Relaxed surfaces of MoAlGa (P3212)

Miller indices refer to the conventional cell with roughly a = 4.8 Å, c = 6.7 Å. A slab's termination, or an adsorbate's site, needn't be the most stable one. Unless it was free, the lattice is the bulk crystal's, which may come from another functional.

A (0001) slab (6 Al, 6 Ga and 6 Mo atoms), relaxed in RPBE with the first 6 atoms held:
18
Lattice="4.9049 0 0 -2.4524 4.2478 0 0 0 25.8652" pbc="T T F"
Ga 3.854 0.606 11.804
Mo 1.443 1.999 11.804
Al -1.016 3.419 11.804
Ga 1.05 0.606 14.061
Mo 3.462 1.999 14.061
Al 1.016 3.419 14.061
Ga 0.984 0.158 7.115
Al 1.131 2.891 7.214
Mo 3.451 1.422 7.516
Mo 2.597 0.019 9.39
Al 0.196 1.403 9.573
Ga 2.549 2.836 9.564
Al -0.196 1.403 16.292
Ga 2.356 2.836 16.301
Mo 2.308 0.019 16.475
Mo 1.454 1.422 18.35
Al -1.131 2.891 18.651
Ga 3.921 0.158 18.75

A (0001) slab with H added as an adsorbate (18 Al, 18 Ga, 1 H and 18 Mo atoms), relaxed in RPBE with the first 36 atoms held:
55
Lattice="0 8.4955 0 -7.3573 4.2478 0 0 0 25.8652" pbc="T T F"
Ga -6.374 4.405 5.865
Ga -1.469 4.405 5.865
Ga -3.921 8.653 5.865
Al -3.774 2.891 5.964
Al -6.226 7.139 5.964
Al -1.322 7.139 5.964
Mo -1.454 1.422 6.266
Mo -3.906 5.67 6.266
Mo -6.359 9.918 6.266
Mo -4.761 4.266 8.14
Mo -7.213 8.514 8.14
Mo -2.308 8.514 8.14
Ga -2.356 2.836 8.314
Al -7.161 5.651 8.323
Al -2.256 5.651 8.323
Ga -4.808 7.084 8.314
Al -4.708 9.898 8.323
Ga -7.261 11.332 8.314
Ga -1.05 0.606 10.554
Mo -3.462 1.999 10.554
Al -5.921 3.419 10.554
Al -1.016 3.419 10.554
Ga -3.503 4.854 10.554
Mo -5.915 6.247 10.554
Mo -1.01 6.247 10.554
Al -3.469 7.666 10.554
Ga -5.955 9.102 10.554
Mo -1.443 1.999 12.811
Al -3.889 3.419 12.811
Ga -6.307 4.854 12.811
Ga -1.402 4.854 12.811
Mo -3.895 6.247 12.811
Al -6.341 7.666 12.811
Al -1.436 7.666 12.811
Ga -3.854 9.102 12.811
Mo -6.347 10.494 12.811
Ga -2.537 2.845 15.039
Al -2.63 5.673 15.03
Ga -0.098 7.094 15.045
Al -5.097 9.9 15.035
Al -0.184 1.409 15.054
Ga -5.007 7.086 15.055
Mo -5.047 4.269 15.249
Mo -0.128 4.277 15.216
Mo -2.606 8.535 15.207
Mo -0.98 5.704 17.102
Mo -3.481 9.973 17.084
Mo -5.911 5.664 17.178
Al -1.073 2.867 17.412
Ga -3.341 4.376 17.406
Al -3.589 7.152 17.393
Al -6.038 11.424 17.422
Ga -1.046 8.624 17.487
Ga -5.886 8.67 17.523
H -5.653 4.462 18.515

A (0001) slab with H added as an adsorbate (18 Al, 18 Ga, 1 H and 18 Mo atoms), relaxed in RPBE with the first 36 atoms held:
55
Lattice="0 8.4955 0 -7.3573 4.2478 0 0 0 25.8652" pbc="T T F"
Ga -6.374 4.405 5.865
Ga -1.469 4.405 5.865
Ga -3.921 8.653 5.865
Al -3.774 2.891 5.964
Al -6.226 7.139 5.964
Al -1.322 7.139 5.964
Mo -1.454 1.422 6.266
Mo -3.906 5.67 6.266
Mo -6.359 9.918 6.266
Mo -4.761 4.266 8.14
Mo -7.213 8.514 8.14
Mo -2.308 8.514 8.14
Ga -2.356 2.836 8.314
Al -7.161 5.651 8.323
Al -2.256 5.651 8.323
Ga -4.808 7.084 8.314
Al -4.708 9.898 8.323
Ga -7.261 11.332 8.314
Ga -1.05 0.606 10.554
Mo -3.462 1.999 10.554
Al -5.921 3.419 10.554
Al -1.016 3.419 10.554
Ga -3.503 4.854 10.554
Mo -5.915 6.247 10.554
Mo -1.01 6.247 10.554
Al -3.469 7.666 10.554
Ga -5.955 9.102 10.554
Mo -1.443 1.999 12.811
Al -3.889 3.419 12.811
Ga -6.307 4.854 12.811
Ga -1.402 4.854 12.811
Mo -3.895 6.247 12.811
Al -6.341 7.666 12.811
Al -1.436 7.666 12.811
Ga -3.854 9.102 12.811
Mo -6.347 10.494 12.811
Al -2.641 5.676 15.044
Ga -0.085 7.114 15.039
Al -5.069 9.928 15.044
Al -0.174 1.427 15.064
Ga -2.532 2.872 15.054
Ga -4.989 7.108 15.053
Mo -5.041 4.285 15.196
Mo -0.123 4.294 15.235
Mo -2.586 8.537 15.191
Mo -0.99 5.707 17.091
Mo -3.388 9.943 17.085
Mo -5.884 5.753 17.152
Al -1.063 2.92 17.447
Al -3.565 7.177 17.396
Al -5.986 11.459 17.412
Ga -3.432 4.466 17.492
Ga -0.987 8.578 17.476
Ga -5.866 8.737 17.488
H -7.129 6.392 18.449

A (0001) slab (18 Al, 18 Ga and 18 Mo atoms), relaxed in RPBE with the first 36 atoms held:
54
Lattice="0 8.4955 0 -7.3573 4.2478 0 0 0 25.8652" pbc="T T F"
Ga -6.374 4.405 5.865
Ga -1.469 4.405 5.865
Ga -3.921 8.653 5.865
Al -3.774 2.891 5.964
Al -6.226 7.139 5.964
Al -1.322 7.139 5.964
Mo -1.454 1.422 6.266
Mo -3.906 5.67 6.266
Mo -6.359 9.918 6.266
Mo -4.761 4.266 8.14
Mo -7.213 8.514 8.14
Mo -2.308 8.514 8.14
Ga -2.356 2.836 8.314
Al -7.161 5.651 8.323
Al -2.256 5.651 8.323
Ga -4.808 7.084 8.314
Al -4.708 9.898 8.323
Ga -7.261 11.332 8.314
Ga -1.05 0.606 10.554
Mo -3.462 1.999 10.554
Al -5.921 3.419 10.554
Al -1.016 3.419 10.554
Ga -3.503 4.854 10.554
Mo -5.915 6.247 10.554
Mo -1.01 6.247 10.554
Al -3.469 7.666 10.554
Ga -5.955 9.102 10.554
Mo -1.443 1.999 12.811
Al -3.889 3.419 12.811
Ga -6.307 4.854 12.811
Ga -1.402 4.854 12.811
Mo -3.895 6.247 12.811
Al -6.341 7.666 12.811
Al -1.436 7.666 12.811
Ga -3.854 9.102 12.811
Mo -6.347 10.494 12.811
Al -0.198 1.398 15.04
Al -2.649 5.647 15.04
Al -5.103 9.892 15.041
Ga -2.553 2.831 15.053
Ga -5.006 7.077 15.051
Ga -0.1 7.079 15.051
Mo -5.053 4.261 15.226
Mo -0.147 4.261 15.226
Mo -2.6 8.511 15.226
Mo -5.91 5.669 17.097
Mo -1.005 5.668 17.098
Mo -3.457 9.915 17.1
Al -1.13 2.881 17.399
Al -3.584 7.134 17.399
Al -6.04 11.38 17.4
Ga -3.438 4.4 17.491
Ga -5.892 8.648 17.494
Ga -0.987 8.647 17.496
